Relaxed structures: P4/nmm SnO(001) on I-42d CuAlSe2(110)

6 cells of SnO(001) on 2 of CuAlSe2(110), with [100] along [1-10]; the film is strained by +3.8% and −3.3% in the plane and +0.6% along its normal. The learned potential PET-MAD placed the film on the substrate, for up to three pairs of terminations. DFT then relaxed up to 6 Å on each side of the interface, with the rest of the substrate held and the rest of the film rigid, and the same atoms of each slab alone.

The strained slab of P4/nmm SnO(001) alone (60 O and 60 Sn atoms), relaxed in r2SCAN+rVV10:
120
Lattice="4.59 6.4109 0 -8.9543 6.4109 0 0 0 35.84" pbc="T T F"
Sn 1.896 3.469 7.091
Sn -1.089 5.606 7.09
Sn 4.191 6.674 7.09
Sn -4.074 7.742 7.09
Sn 1.206 8.812 7.09
Sn -1.779 10.948 7.09
O 0.748 1.866 8.178
O -2.237 4.004 8.178
O 3.043 5.071 8.177
O -5.222 6.14 8.178
O 0.059 7.209 8.177
O -2.927 9.345 8.177
O 0.403 4.537 8.31
O -2.582 6.674 8.31
O 2.698 7.743 8.31
O -5.567 8.81 8.31
O -0.286 9.88 8.31
O -3.271 12.017 8.31
Sn -0.744 2.934 9.395
Sn -3.729 5.072 9.395
Sn 1.551 6.14 9.393
Sn -6.714 7.208 9.395
Sn -1.434 8.277 9.394
Sn -4.419 10.413 9.394
Sn 1.897 3.463 11.998
Sn -1.088 5.6 11.998
Sn 4.192 6.668 11.998
Sn -4.072 7.737 11.998
Sn 1.207 8.805 11.998
Sn -1.777 10.942 11.998
O 0.748 1.859 13.087
O -2.236 3.996 13.087
O 3.043 5.065 13.087
O -5.221 6.133 13.087
O 0.059 7.202 13.087
O -2.926 9.339 13.087
O 0.404 4.531 13.207
O -2.581 6.668 13.207
O 2.699 7.736 13.207
O -5.565 8.805 13.207
O -0.286 9.873 13.207
O -3.271 12.01 13.207
Sn -0.743 2.929 14.296
Sn -3.728 5.066 14.296
Sn 1.552 6.134 14.296
Sn -6.713 7.203 14.296
Sn -1.433 8.271 14.296
Sn -4.418 10.408 14.296
Sn 1.897 3.463 16.797
Sn -1.088 5.6 16.797
Sn 4.192 6.668 16.797
Sn -4.072 7.737 16.797
Sn 1.207 8.805 16.797
Sn -1.777 10.942 16.797
O 0.748 1.859 17.886
O -2.236 3.996 17.886
O 3.043 5.065 17.886
O -5.221 6.133 17.886
O 0.059 7.202 17.886
O -2.926 9.339 17.886
O 0.404 4.531 18.006
O -2.581 6.668 18.006
O 2.699 7.736 18.006
O -5.565 8.805 18.006
O -0.286 9.873 18.006
O -3.271 12.01 18.006
Sn -0.743 2.929 19.095
Sn -3.728 5.066 19.095
Sn 1.552 6.134 19.095
Sn -6.713 7.203 19.095
Sn -1.433 8.271 19.095
Sn -4.418 10.408 19.095
Sn 1.897 3.463 21.596
Sn -1.088 5.6 21.596
Sn 4.192 6.668 21.596
Sn -4.072 7.737 21.596
Sn 1.207 8.805 21.596
Sn -1.777 10.942 21.596
O 0.748 1.859 22.686
O -2.236 3.996 22.686
O 3.043 5.065 22.686
O -5.221 6.133 22.686
O 0.059 7.202 22.686
O -2.926 9.339 22.686
O 0.404 4.531 22.806
O -2.581 6.668 22.806
O 2.699 7.736 22.806
O -5.565 8.805 22.806
O -0.286 9.873 22.806
O -3.271 12.01 22.806
Sn -0.743 2.929 23.894
Sn -3.728 5.066 23.894
Sn 1.552 6.134 23.894
Sn -6.713 7.203 23.894
Sn -1.433 8.271 23.894
Sn -4.418 10.408 23.894
Sn 1.897 3.472 26.522
Sn -1.087 5.609 26.522
Sn 4.192 6.678 26.522
Sn -4.072 7.746 26.522
Sn 1.208 8.815 26.522
Sn -1.777 10.951 26.522
O 0.748 1.87 27.606
O -2.237 4.006 27.606
O 3.043 5.075 27.606
O -5.222 6.143 27.606
O 0.058 7.212 27.606
O -2.927 9.349 27.606
O 0.404 4.54 27.738
O -2.581 6.676 27.738
O 2.699 7.745 27.738
O -5.566 8.813 27.738
O -0.286 9.882 27.738
O -3.271 12.019 27.738
Sn -0.743 2.938 28.829
Sn -3.728 5.075 28.829
Sn 1.552 6.144 28.829
Sn -6.713 7.212 28.829
Sn -1.433 8.281 28.829
Sn -4.418 10.418 28.829
